Relaxed surfaces of HgIn2Se4 (Fd-3m)

Miller indices refer to the conventional cell with roughly a = 11.4 Å. A slab's termination, or an adsorbate's site, needn't be the most stable one. Unless it was free, the lattice is the bulk crystal's, which may come from another functional.

A (100) slab (8 Hg, 16 In and 32 Se atoms), relaxed in r2SCAN+rVV10 with the first 26 atoms held:
56
Lattice="8.0696 0 0 0 16.1393 0 0 0 25.7522" pbc="T T F"
Se 4.035 0.154 11.341
Se 4.035 3.881 11.341
Se 4.035 8.224 11.341
Se 4.035 11.95 11.341
In 2.017 2.017 11.45
In 6.052 2.017 11.45
In 2.017 10.087 11.45
In 6.052 10.087 11.45
Se 0 0.154 11.558
Se 0 3.881 11.558
Se 0 8.224 11.558
Se 0 11.95 11.558
Hg 4.035 6.052 12.876
Hg 4.035 14.122 12.876
Se 1.863 2.017 14.194
Se 6.206 2.017 14.194
Se 1.863 10.087 14.194
Se 6.206 10.087 14.194
In 0 0 14.303
In 0 4.035 14.303
In 0 8.07 14.303
In 0 12.104 14.303
Se 1.863 6.052 14.412
Se 6.206 6.052 14.412
Se 1.863 14.122 14.412
Se 6.206 14.122 14.412
Se 2.159 6.172 8.168
Se 5.911 6.172 8.168
Se 2.159 14.002 8.168
Se 5.911 14.002 8.168
Hg 0 2.017 8.314
Se 2.428 2.017 8.593
Se 5.641 2.017 8.593
Se 2.121 10.087 8.647
Se 5.949 10.087 8.647
In 4.035 8.185 8.713
In 4.035 11.989 8.713
In 4.035 4.512 8.82
In 4.035 15.662 8.82
Hg 0 6.158 9.807
Hg 0 14.016 9.807
Hg 4.035 10.087 15.827
Hg 4.035 2.017 16.058
In 2.194 6.253 16.999
In 5.876 6.253 16.999
In 2.194 13.921 16.999
In 5.876 13.921 16.999
Se 0 7.87 17.108
Se 0 12.304 17.108
Se 0 4.435 17.217
Se 0 15.739 17.217
Hg 0 2.017 17.465
Se 4.035 4.325 17.522
Se 4.035 15.85 17.522
Se 4.035 8.048 17.62
Se 4.035 12.126 17.62

A (100) slab (4 Hg, 8 In and 16 Se atoms), relaxed in r2SCAN+rVV10 with the first 14 atoms held:
28
Lattice="8.0696 0 0 0 8.0696 0 0 0 24.4346" pbc="T T F"
Se 2.017 2.171 10.023
Se 2.017 5.898 10.023
In 0 4.035 10.132
In 4.035 4.035 10.132
Se 6.052 2.171 10.241
Se 6.052 5.898 10.241
Hg 2.017 0 11.558
Se 4.189 4.035 12.876
Se 7.916 4.035 12.876
In 6.052 2.017 12.985
In 6.052 6.052 12.985
Se 4.189 0 13.094
Se 7.916 0 13.094
Hg 2.017 4.035 14.412
Se 0.25 0 6.88
Se 3.785 0 6.88
In 2.017 2.025 7.391
Se 0.147 4.035 7.354
Se 3.888 4.035 7.354
In 2.017 6.045 7.391
Hg 6.052 0 8.214
In 0.316 0 15.643
In 3.719 0 15.643
Se 6.052 1.596 15.944
Se 6.052 6.474 15.944
Hg 6.052 4.035 16.156
Se 2.017 1.925 16.256
Se 2.017 6.145 16.256

A (110) slab (6 Hg, 12 In and 24 Se atoms), relaxed in r2SCAN+rVV10 with the first 14 atoms held:
42
Lattice="8.0696 0 0 0 11.4122 0 0 0 24.581" pbc="T T F"
Se 6.052 0.109 11.205
Se 2.017 11.303 11.205
In 6.052 2.853 11.359
In 2.017 8.559 11.359
Se 6.052 5.597 11.513
Se 2.017 5.815 11.513
Hg 2.017 1.427 13.376
Se 4.189 2.962 13.376
Se 7.916 2.962 13.376
In 0 5.706 13.376
In 4.035 5.706 13.376
Se 0.154 8.45 13.376
Se 3.881 8.45 13.376
Hg 6.052 9.986 13.376
Se 6.052 5.253 6.782
Se 2.017 6.159 6.782
Se 6.052 0.362 7.414
Se 2.017 11.05 7.414
In 6.052 2.967 7.877
In 2.017 8.445 7.877
Hg 2.017 4.817 8.923
Hg 6.052 6.595 8.923
In 0 0 9.228
In 4.035 0 9.228
Se 0.06 2.81 9.528
Se 3.975 2.81 9.528
Se 4.095 8.603 9.528
Se 8.01 8.603 9.528
Se 2.017 5.723 15.322
Se 6.052 5.689 15.322
Se 6.052 0.193 15.38
In 6.052 2.942 15.446
In 2.017 8.471 15.446
Se 2.017 11.219 15.38
Hg 2.017 3.483 16.726
Hg 6.052 7.929 16.726
In 0 0 17.007
In 4.035 0 17.007
Se 4.257 2.515 17.626
Se 7.848 2.515 17.626
Se 0.222 8.897 17.626
Se 3.813 8.897 17.626

A (311) slab (6 Hg, 12 In and 24 Se atoms), relaxed in r2SCAN+rVV10 with the first 17 atoms held:
42
Lattice="8.0696 0 0 -4.0348 13.382 0 0 0 24.6627" pbc="T T F"
Se 0.154 1.263 10.611
Se 3.881 1.263 10.611
Se -2.017 8.093 10.677
Se 2.017 8 10.874
Hg 6.052 5.474 11.14
In 2.017 3.041 11.57
In 0 9.732 11.57
In 4.035 9.732 11.57
Hg 6.052 0.608 12
Se -2.017 11.464 12.266
Se 0.154 4.82 12.528
Se 3.881 4.82 12.528
Se 2.017 11.371 12.463
In 2.017 6.691 13.29
Se 2.017 2.011 14.117
Se 0.154 8.562 14.052
Se 3.881 8.562 14.052
Se 4.488 7.564 6.799
Se 5.947 1.096 6.883
Se 1.954 0.957 7.378
Hg 1.692 12.281 8.078
In -0.143 2.398 8.266
In 4.075 2.524 8.299
In -2.47 9.2 8.318
Se 6.103 4.297 8.608
Hg 3.07 6.667 8.715
Se -0.296 10.805 8.92
Se 2.092 4.246 8.989
Se 3.97 11.112 9.118
In -2.037 12.842 9.736
Se 6.026 2.023 14.202
Hg -1.606 12.773 14.689
Hg -1.934 7.212 14.805
In 3.96 3.793 14.938
In 2.227 10.58 14.953
In 0.012 3.635 15.366
Se 1.982 5.408 15.768
Se 4.244 11.853 16.055
Se 5.918 5.123 16.192
In 6.585 0.442 16.25
Se 0.475 12.094 16.26
Se -0.368 2.269 17.587

A (210) slab (10 Hg, 20 In and 40 Se atoms), relaxed in r2SCAN+rVV10 with the first 28 atoms held:
70
Lattice="11.4122 0 0 -5.7061 12.7592 0 0 0 26.6074" pbc="T T F"
Se 5.815 8.883 10.998
In 5.706 2.552 11.144
Se 2.962 2.698 11.095
In -2.853 8.931 11.144
Se 8.45 2.406 11.193
Se -0.109 8.98 11.29
Hg 1.427 0.638 11.782
Se 5.597 5.055 12.274
In 2.853 5.104 12.42
In 0 11.483 12.42
Se 2.744 11.629 12.371
Se -2.744 11.337 12.468
Se 0.109 5.152 12.566
Hg 4.28 9.569 13.058
Se 5.815 1.227 13.55
Se -2.744 7.802 13.647
In 8.559 1.276 13.696
Se 2.744 7.509 13.744
In 0 7.656 13.696
Se -0.109 1.325 13.842
Hg 7.133 5.742 14.334
Se -0.109 10.159 14.826
Se 2.744 3.974 14.923
Se 8.668 3.682 15.02
In 0 3.828 14.972
In -2.853 10.207 14.972
Se 5.815 10.256 15.118
Hg 4.28 1.914 15.61
Se -0.341 7.81 6.819
Se 2.493 1.728 7.025
Se 8.929 1.358 7.247
Se 6.121 7.717 7.307
In -2.67 7.853 7.769
In -0.053 1.726 7.861
Se 0.22 4.288 8.277
Se 2.996 10.399 8.273
Hg 3.666 0.045 8.514
Se 5.548 3.839 8.673
In 2.858 3.906 8.742
In 5.56 10.008 8.669
Se -3.103 10.338 8.717
Hg 1.192 8.439 8.798
In 8.595 0.067 9.507
In 5.695 6.327 9.682
Se 5.616 12.657 9.781
Se 2.958 6.393 9.913
Se 5.812 0.051 9.992
Se 8.456 6.458 10.012
Hg -1.282 4.255 10.37
Se 0.106 6.296 16.199
In 2.917 6.564 16.195
Se -2.965 12.58 16.256
In -5.69 12.751 16.318
Se 8.722 0.068 16.374
Se 5.584 6.406 16.463
In 8.215 2.451 17.299
Hg 0.83 10.399 17.305
Se -3.175 8.719 17.432
Se -0.075 2.521 17.456
In 5.501 9.149 17.457
Hg -2.087 6.295 17.617
Se 5.651 2.051 17.863
Se 2.936 8.642 17.856
In 5.606 4.578 18.337
Hg 1.892 3.666 18.437
In -2.744 11.132 18.496
Se 6.059 11.393 18.85
Se 8.19 4.491 19.063
Se -0.396 11.182 19.414
Se 3.448 5.181 19.582

A (310) slab (12 Hg, 24 In and 48 Se atoms), relaxed in r2SCAN+rVV10 with the first 34 atoms held:
84
Lattice="11.4122 0 0 0 18.0442 0 0 0 25.3043" pbc="T T F"
In 5.706 0 10.848
Se 2.962 0.138 10.779
In 0 9.022 10.848
Se 2.744 9.16 10.779
Se 8.668 8.884 10.917
Se 8.45 17.906 10.917
Se 5.597 2.638 11.612
Se 0.109 11.66 11.612
In 2.853 2.707 11.75
Hg 4.28 7.218 11.75
In 2.853 11.729 11.75
Hg 1.427 16.24 11.75
Se 0.109 2.776 11.888
Se 5.597 11.798 11.888
Se 8.668 5.551 12.583
Se 8.45 14.573 12.583
Se 2.744 5.276 12.721
In 0 5.413 12.652
Se 2.962 14.298 12.721
In 5.706 14.435 12.652
Se 11.303 8.051 13.417
Se 5.815 17.073 13.417
Hg 7.133 3.609 13.554
In 8.559 8.12 13.554
Hg 9.986 12.631 13.554
In 8.559 17.142 13.554
Se 5.815 8.189 13.692
Se 11.303 17.211 13.692
Se 2.744 1.942 14.388
Se 2.962 10.964 14.388
Se 8.668 1.667 14.525
In 0 1.804 14.457
Se 8.45 10.689 14.525
In 5.706 10.827 14.457
Se 3.313 7.579 6.834
Se 8.257 7.353 7.128
Se 0.394 0.966 7.562
In 5.864 7.841 7.767
Se 5.48 10.384 7.96
Se 5.376 1.002 8.123
In 2.858 9.833 8.232
Se 0.151 10.035 8.235
In 2.755 1.279 8.38
Hg 2.053 6.185 8.551
Se 8.481 3.775 8.713
Se 2.453 12.503 8.738
Se 8.639 13.047 8.701
In 5.904 3.448 9.151
Se 3.133 3.794 9.155
In 11.171 12.611 9.203
Hg 4.164 14.159 9.206
Hg 10.479 2.106 9.44
In 8.577 6.36 9.521
Se 0.08 15.319 9.562
Se 5.843 6.209 9.863
Hg 7.356 11.002 9.884
Se 11.347 6.383 10.03
Se 6.027 15.502 10.006
In 8.967 15.344 10.138
In 3.261 4.504 15.166
Se 0.321 4.347 15.299
Se 5.641 13.466 15.275
Hg 1.65 8.846 15.42
Se 0.137 13.64 15.441
Se 5.786 4.53 15.742
In 2.871 13.489 15.784
Hg 4.772 17.743 15.865
Hg 9.87 5.689 16.098
In 5.465 7.237 16.101
Se 8.839 16.055 16.149
In 0.198 16.401 16.154
Se 2.933 6.802 16.603
Se 8.159 7.346 16.567
Se 2.775 16.073 16.591
Hg 7.759 13.664 16.753
In 8.461 0.525 16.924
Se 5.857 9.814 17.069
In 8.564 10.015 17.072
Se 11.082 0.803 17.181
Se 11.187 9.464 17.345
In 0.158 12.008 17.537
Se 6.1 0.839 17.743
Se 2.551 12.496 18.177
Se 9.02 12.27 18.47
